Relaxed surfaces of B5Zr8N4As (P63/mmc)

Miller indices refer to the conventional cell with roughly a = 3.3 Å, c = 49.0 Å. A slab's termination, or an adsorbate's site, needn't be the most stable one. Unless it was free, the lattice is the bulk crystal's, which may come from another functional.

A (0001) slab with AsB4N4Zr8 beyond the crystal's formula (3 As, 14 B, 12 N and 24 Zr atoms), relaxed in r2SCAN:
53
Lattice="3.2738 0 0 -1.6369 2.8352 0 0 0 85.2248" pbc="T T F"
Zr 0 1.89 7.597
N 1.637 0.945 8.908
Zr 0 0 10.162
N 0 1.89 11.464
Zr 1.637 0.945 12.887
B 0 0 14.575
B 0 1.89 14.651
Zr 1.637 0.945 16.307
As 0 0 18.278
Zr 1.637 0.945 20.249
B 0 1.89 21.906
B 0 0 21.958
Zr 1.637 0.945 23.674
N 0 1.89 25.091
Zr 0 0 26.33
N 1.637 0.945 27.607
Zr 0 1.89 29.054
B 0 0 30.446
Zr 1.637 0.945 31.837
N 0 1.89 33.285
Zr 0 0 34.562
N 1.637 0.945 35.8
Zr 0 1.89 37.218
B 0 0 38.934
B 1.637 0.945 38.986
Zr 0 1.89 40.643
As 0 0 42.612
Zr 0 1.89 44.582
B 1.637 0.945 46.239
B 0 0 46.291
Zr 0 1.89 48.007
N 1.637 0.945 49.424
Zr 0 0 50.663
N 0 1.89 51.94
Zr 1.637 0.945 53.387
B 0 0 54.779
Zr 0 1.89 56.17
N 1.637 0.945 57.618
Zr 0 0 58.895
N 0 1.89 60.133
Zr 1.637 0.945 61.551
B 0 0 63.267
B 0 1.89 63.319
Zr 1.637 0.945 64.976
As 0 0 66.947
Zr 1.637 0.945 68.918
B 0 0 70.649
B 0 1.89 70.574
Zr 1.637 0.945 72.338
N 0 1.89 73.761
Zr 0 0 75.063
N 1.637 0.945 76.317
Zr 0 1.89 77.628

A (0001) slab (4 As, 20 B, 16 N and 32 Zr atoms), relaxed in r2SCAN:
72
Lattice="3.2738 0 0 0 5.6704 0 0 0 63.6711" pbc="T T F"
As 0 5.587 7.448
Zr 1.637 0.937 9.489
Zr 0 3.822 9.482
B 0 1.889 11.12
B 1.637 4.728 11.148
B 1.637 2.843 11.155
B 0 5.67 11.191
Zr 1.637 0.952 12.893
Zr 0 3.77 12.891
N 0 1.891 14.318
N 1.637 4.727 14.318
Zr 0 0.004 15.562
Zr 1.637 2.839 15.559
N 1.637 0.945 16.828
N 0 3.783 16.826
Zr 0 1.892 18.278
Zr 1.637 4.727 18.28
B 0 0.001 19.668
B 1.637 2.836 19.67
Zr 1.637 0.945 21.057
Zr 0 3.78 21.057
N 0 1.892 22.507
N 1.637 4.727 22.508
Zr 0 0.001 23.784
Zr 1.637 2.836 23.783
N 1.637 0.946 25.02
N 0 3.782 25.02
Zr 0 1.892 26.439
Zr 1.637 4.728 26.439
B 0 0.003 28.155
B 1.637 0.947 28.207
B 1.637 2.838 28.155
B 0 3.782 28.207
Zr 0 1.892 29.864
Zr 1.637 4.728 29.864
As 0 0.002 31.835
As 1.637 2.837 31.836
Zr 0 1.892 33.807
Zr 1.637 4.728 33.807
B 0 0.003 35.516
B 1.637 0.947 35.464
B 1.637 2.838 35.516
B 0 3.782 35.464
Zr 0 1.892 37.232
Zr 1.637 4.727 37.232
N 1.637 0.947 38.651
N 0 3.782 38.651
Zr 0 0.001 39.888
Zr 1.637 2.836 39.887
N 0 1.892 41.163
N 1.637 4.727 41.164
Zr 1.637 0.944 42.614
Zr 0 3.78 42.614
B 0 0 44.002
B 1.637 2.837 44.003
Zr 0 1.892 45.391
Zr 1.637 4.727 45.393
N 1.637 0.947 46.846
N 0 3.78 46.843
Zr 0 0.004 48.112
Zr 1.637 2.839 48.109
N 0 1.891 49.353
N 1.637 4.726 49.353
Zr 1.637 0.935 50.78
Zr 0 3.787 50.778
B 0 0.008 52.516
B 0 1.893 52.523
B 1.637 2.834 52.48
B 1.637 4.724 52.551
Zr 1.637 0.987 54.189
Zr 0 3.772 54.182
As 1.637 2.752 56.223

A (0001) slab with AsB3N4Zr6 beyond the crystal's formula (6 As, 28 B, 24 N and 46 Zr atoms), relaxed in r2SCAN:
104
Lattice="3.2738 0 0 0 5.6704 0 0 0 85.2248" pbc="T T F"
Zr 1.637 0.688 7.787
N 0 1.734 8.876
N 1.637 4.804 9.024
Zr 1.637 2.807 10.062
Zr 0 5.611 10.337
N 0 3.733 11.442
N 1.637 0.972 11.47
Zr 0 1.912 12.861
Zr 1.637 4.727 12.884
B 0 0.008 14.587
B 1.637 0.952 14.642
B 1.637 2.842 14.586
B 0 3.789 14.644
Zr 0 1.901 16.299
Zr 1.637 4.734 16.303
As 0 0.009 18.271
As 1.637 2.845 18.273
Zr 0 1.901 20.244
Zr 1.637 4.736 20.244
B 1.637 0.956 21.901
B 0 3.791 21.902
B 0 0.011 21.953
B 1.637 2.846 21.953
Zr 0 1.902 23.67
Zr 1.637 4.737 23.67
N 1.637 0.956 25.088
N 0 3.791 25.088
Zr 0 0.01 26.324
Zr 1.637 2.845 26.324
N 0 1.901 27.603
N 1.637 4.736 27.603
Zr 1.637 0.955 29.05
Zr 0 3.79 29.05
B 0 0.01 30.442
B 1.637 2.845 30.442
Zr 0 1.901 31.834
Zr 1.637 4.736 31.834
N 1.637 0.954 33.282
N 0 3.79 33.282
Zr 0 0.01 34.561
Zr 1.637 2.846 34.561
N 0 1.9 35.797
N 1.637 4.735 35.797
Zr 1.637 0.954 37.215
Zr 0 3.789 37.215
B 0 0.009 38.932
B 1.637 2.844 38.932
B 0 1.9 38.983
B 1.637 4.735 38.983
Zr 1.637 0.954 40.641
Zr 0 3.789 40.641
As 0 0.009 42.612
As 1.637 2.844 42.612
Zr 1.637 0.954 44.584
Zr 0 3.789 44.584
B 0 1.9 46.241
B 1.637 4.735 46.241
B 0 0.009 46.293
B 1.637 2.844 46.293
Zr 1.637 0.954 48.01
Zr 0 3.789 48.01
N 0 1.9 49.428
N 1.637 4.735 49.428
Zr 0 0.01 50.664
Zr 1.637 2.846 50.664
N 1.637 0.954 51.943
N 0 3.79 51.943
Zr 0 1.901 53.391
Zr 1.637 4.736 53.391
B 0 0.01 54.783
B 1.637 2.845 54.783
Zr 1.637 0.955 56.175
Zr 0 3.79 56.175
N 0 1.901 57.622
N 1.637 4.736 57.622
Zr 0 0.01 58.901
Zr 1.637 2.845 58.901
N 1.637 0.956 60.137
N 0 3.791 60.137
Zr 0 1.902 61.555
Zr 1.637 4.737 61.555
B 0 0.011 63.272
B 1.637 0.956 63.323
B 1.637 2.846 63.272
B 0 3.791 63.323
Zr 0 1.901 64.98
Zr 1.637 4.736 64.981
As 0 0.009 66.953
As 1.637 2.845 66.952
Zr 0 1.901 68.926
Zr 1.637 4.734 68.922
B 0 0.008 70.638
B 1.637 0.952 70.583
B 1.637 2.842 70.639
B 0 3.789 70.58
Zr 1.637 4.727 72.341
Zr 0 1.912 72.364
N 1.637 0.972 73.755
N 0 3.733 73.783
Zr 0 5.611 74.888
Zr 1.637 2.807 75.163
N 1.637 4.804 76.201
N 0 1.734 76.349
Zr 1.637 0.688 77.438

A (0001) slab with AsB4Zr4 beyond the crystal's formula (3 As, 14 B, 8 N and 20 Zr atoms), relaxed in r2SCAN:
45
Lattice="3.2738 0 0 -1.6369 2.8352 0 0 0 74.4658" pbc="T T F"
Zr 1.637 0.945 7.529
B 0 0 9.178
B 0 1.89 9.205
Zr 1.637 0.945 10.888
As 0 0 12.886
Zr 1.637 0.945 14.865
B 0 1.89 16.522
B 0 0 16.575
Zr 1.637 0.945 18.291
N 0 1.89 19.708
Zr 0 0 20.948
N 1.637 0.945 22.225
Zr 0 1.89 23.672
B 0 0 25.064
Zr 1.637 0.945 26.456
N 0 1.89 27.903
Zr 0 0 29.18
N 1.637 0.945 30.419
Zr 0 1.89 31.837
B 0 0 33.553
B 1.637 0.945 33.605
Zr 0 1.89 35.262
As 0 0 37.233
Zr 0 1.89 39.204
B 0 0 40.913
B 1.637 0.945 40.861
Zr 0 1.89 42.629
N 1.637 0.945 44.047
Zr 0 0 45.285
N 0 1.89 46.563
Zr 1.637 0.945 48.01
B 0 0 49.402
Zr 0 1.89 50.794
N 1.637 0.945 52.24
Zr 0 0 53.518
N 0 1.89 54.758
Zr 1.637 0.945 56.175
B 0 0 57.891
B 0 1.89 57.944
Zr 1.637 0.945 59.6
As 0 0 61.579
Zr 1.637 0.945 63.577
B 0 0 65.287
B 0 1.89 65.261
Zr 1.637 0.945 66.936
